Relaxed structures: LaPd4Ge2

Films of LaPd4Ge2 with (001) faces were cut to different thicknesses. Each has the bulk's composition, and bare surfaces. Indices refer to the conventional cell of the ordered crystal (P42/mnm). The in-plane lattice was held at the bulk's, and all atoms relaxed.

LaPd4Ge2 (P42/mnm), relaxed in PBEsol:
{"group": "P4_2/mnm", "cell": {"a": 7.827, "c": 3.939}, "sites": [["Ge", "4f", 0.2203, 0.7797, 0.5], ["La", "2a", 0, 0, 0], ["Pd", "8i", 0.0871, 0.339, 0.5]]}

The (001) surface of LaPd4Ge2 (P42/mnm), 3.9 Å film, relaxed in r2SCAN:
14
Lattice="7.9381 0 0 0 7.9381 0 0 0 14.9697" pbc="T T F"
Ge 2.26 2.26 6.263
Ge 5.678 5.678 6.263
La 0 0 6.517
Pd 4.514 1.539 6.804
Pd 6.399 3.424 6.804
Pd 1.539 4.514 6.804
Pd 3.424 6.399 6.804
Pd 2.43 0.545 8.166
Pd 0.545 2.43 8.166
Pd 7.393 5.508 8.166
Pd 5.508 7.393 8.166
La 3.969 3.969 8.453
Ge 6.229 1.709 8.707
Ge 1.709 6.229 8.707

The (001) surface of LaPd4Ge2 (P42/mnm), 3.9 Å film, relaxed in PBEsol:
14
Lattice="7.8274 0 0 0 7.8274 0 0 0 14.9697" pbc="T T F"
Ge 2.234 2.234 6.241
Ge 5.594 5.594 6.241
La 0 0 6.561
Pd 4.471 1.493 6.781
Pd 6.335 3.356 6.781
Pd 1.493 4.471 6.781
Pd 3.356 6.335 6.781
Pd 2.421 0.557 8.189
Pd 0.557 2.421 8.189
Pd 7.27 5.407 8.189
Pd 5.407 7.27 8.189
La 3.914 3.914 8.408
Ge 6.147 1.68 8.729
Ge 1.68 6.147 8.729

The (001) surface of LaPd4Ge2 (P42/mnm), 5.9 Å film, relaxed in r2SCAN:
21
Lattice="7.9381 0 0 0 7.9381 0 0 0 16.9394" pbc="T T F"
La 0 0 6.368
Ge 2.156 2.156 6.462
Ge 5.782 5.782 6.462
Pd 4.542 1.405 6.701
Pd 6.533 3.396 6.701
Pd 1.405 4.542 6.701
Pd 3.396 6.533 6.701
Pd 2.566 0.627 8.47
Ge 6.26 1.678 8.47
Pd 0.627 2.566 8.47
La 3.969 3.969 8.47
Pd 7.311 5.372 8.47
Ge 1.678 6.26 8.47
Pd 5.372 7.311 8.47
Pd 4.542 1.405 10.239
Pd 6.533 3.396 10.239
Pd 1.405 4.542 10.239
Pd 3.396 6.533 10.239
Ge 2.156 2.156 10.477
Ge 5.782 5.782 10.477
La 0 0 10.572

The (001) surface of LaPd4Ge2 (P42/mnm), 5.9 Å film, relaxed in PBEsol:
21
Lattice="7.8274 0 0 0 7.8274 0 0 0 16.9394" pbc="T T F"
La 0 0 6.401
Ge 2.144 2.144 6.443
Ge 5.683 5.683 6.443
Pd 4.504 1.36 6.68
Pd 6.468 3.323 6.68
Pd 1.36 4.504 6.68
Pd 3.323 6.468 6.68
Pd 2.564 0.647 8.47
Ge 6.184 1.643 8.47
Pd 0.647 2.564 8.47
La 3.914 3.914 8.47
Pd 7.181 5.263 8.47
Ge 1.643 6.184 8.47
Pd 5.263 7.181 8.47
Pd 4.504 1.36 10.259
Pd 6.468 3.323 10.259
Pd 1.36 4.504 10.259
Pd 3.323 6.468 10.259
La 0 0 10.538
Ge 2.144 2.144 10.497
Ge 5.683 5.683 10.497

The (001) surface of LaPd4Ge2 (P42/mnm), 7.9 Å film, relaxed in r2SCAN:
28
Lattice="7.9381 0 0 0 7.9381 0 0 0 18.9091" pbc="T T F"
La 0 0 6.438
Ge 2.153 2.153 6.401
Ge 5.786 5.786 6.401
Pd 4.54 1.386 6.706
Pd 6.552 3.398 6.706
Pd 1.386 4.54 6.706
Pd 3.398 6.552 6.706
La 3.969 3.969 8.279
Pd 2.582 0.632 8.496
Ge 6.232 1.706 8.498
Pd 0.632 2.582 8.496
Pd 7.306 5.356 8.496
Ge 1.706 6.232 8.498
Pd 5.356 7.306 8.496
Pd 4.601 1.387 10.413
Ge 2.263 2.263 10.411
Pd 6.551 3.337 10.413
Pd 1.387 4.601 10.413
Ge 5.675 5.675 10.411
Pd 3.337 6.551 10.413
La 0 0 10.63
Pd 2.583 0.571 12.203
Pd 0.571 2.583 12.203
Pd 7.368 5.355 12.203
Pd 5.355 7.368 12.203
Ge 6.122 1.816 12.508
La 3.969 3.969 12.471
Ge 1.816 6.122 12.508

The (001) surface of LaPd4Ge2 (P42/mnm), 7.9 Å film, relaxed in PBEsol:
28
Lattice="7.8274 0 0 0 7.8274 0 0 0 18.9091" pbc="T T F"
Ge 2.142 2.142 6.381
Ge 5.686 5.686 6.381
La 0 0 6.468
Pd 4.501 1.351 6.684
Pd 6.477 3.326 6.684
Pd 1.351 4.501 6.684
Pd 3.326 6.477 6.684
La 3.914 3.914 8.294
Pd 2.574 0.639 8.486
Ge 6.148 1.679 8.508
Pd 0.639 2.574 8.486
Pd 7.188 5.254 8.486
Ge 1.679 6.148 8.508
Pd 5.254 7.188 8.486
Pd 4.553 1.34 10.423
Ge 2.234 2.234 10.401
Pd 6.487 3.275 10.423
Pd 1.34 4.553 10.423
Ge 5.593 5.593 10.401
Pd 3.275 6.487 10.423
La 0 0 10.615
Pd 2.563 0.587 12.225
Pd 0.587 2.563 12.225
Pd 7.24 5.264 12.225
Pd 5.264 7.24 12.225
La 3.914 3.914 12.441
Ge 6.055 1.772 12.528
Ge 1.772 6.055 12.528

The (001) surface of LaPd4Ge2 (P42/mnm), 9.8 Å film, relaxed in r2SCAN:
35
Lattice="7.9381 0 0 0 7.9381 0 0 0 20.8787" pbc="T T F"
La 0 0 6.369
Ge 2.131 2.131 6.463
Ge 5.807 5.807 6.463
Pd 4.536 1.384 6.669
Pd 6.554 3.402 6.669
Pd 1.384 4.536 6.669
Pd 3.402 6.554 6.669
La 3.969 3.969 8.316
Ge 6.218 1.72 8.439
Ge 1.72 6.218 8.439
Pd 2.601 0.639 8.525
Pd 0.639 2.601 8.525
Pd 7.299 5.337 8.525
Pd 5.337 7.299 8.525
La 0 0 10.439
Pd 4.63 1.342 10.439
Ge 2.251 2.251 10.439
Pd 6.596 3.308 10.439
Pd 1.342 4.63 10.439
Ge 5.687 5.687 10.439
Pd 3.308 6.596 10.439
Pd 2.601 0.639 12.354
Ge 6.218 1.72 12.439
Pd 0.639 2.601 12.354
Pd 7.299 5.337 12.354
Ge 1.72 6.218 12.439
Pd 5.337 7.299 12.354
La 3.969 3.969 12.563
Pd 4.536 1.384 14.209
Pd 6.554 3.402 14.209
Pd 1.384 4.536 14.209
Pd 3.402 6.554 14.209
Ge 2.131 2.131 14.415
Ge 5.807 5.807 14.415
La 0 0 14.51

The (001) surface of LaPd4Ge2 (P42/mnm), 9.8 Å film, relaxed in PBEsol:
35
Lattice="7.8274 0 0 0 7.8274 0 0 0 20.8787" pbc="T T F"
La 0 0 6.411
Ge 2.124 2.124 6.441
Ge 5.704 5.704 6.441
Pd 4.5 1.342 6.653
Pd 6.485 3.327 6.653
Pd 1.342 4.5 6.653
Pd 3.327 6.485 6.653
La 3.914 3.914 8.336
Pd 2.593 0.652 8.516
Ge 6.139 1.688 8.452
Pd 0.652 2.593 8.516
Pd 7.175 5.235 8.516
Ge 1.688 6.139 8.452
Pd 5.235 7.175 8.516
La 0 0 10.439
Pd 4.58 1.299 10.439
Ge 2.225 2.225 10.439
Pd 6.529 3.247 10.439
Pd 1.299 4.58 10.439
Ge 5.602 5.602 10.439
Pd 3.247 6.529 10.439
Pd 2.593 0.652 12.363
Ge 6.139 1.688 12.427
Pd 0.652 2.593 12.363
Pd 7.175 5.235 12.363
Ge 1.688 6.139 12.427
Pd 5.235 7.175 12.363
La 3.914 3.914 12.543
Pd 4.5 1.342 14.226
Pd 6.485 3.327 14.226
Pd 1.342 4.5 14.226
Pd 3.327 6.485 14.226
Ge 2.124 2.124 14.438
Ge 5.704 5.704 14.438
La 0 0 14.468
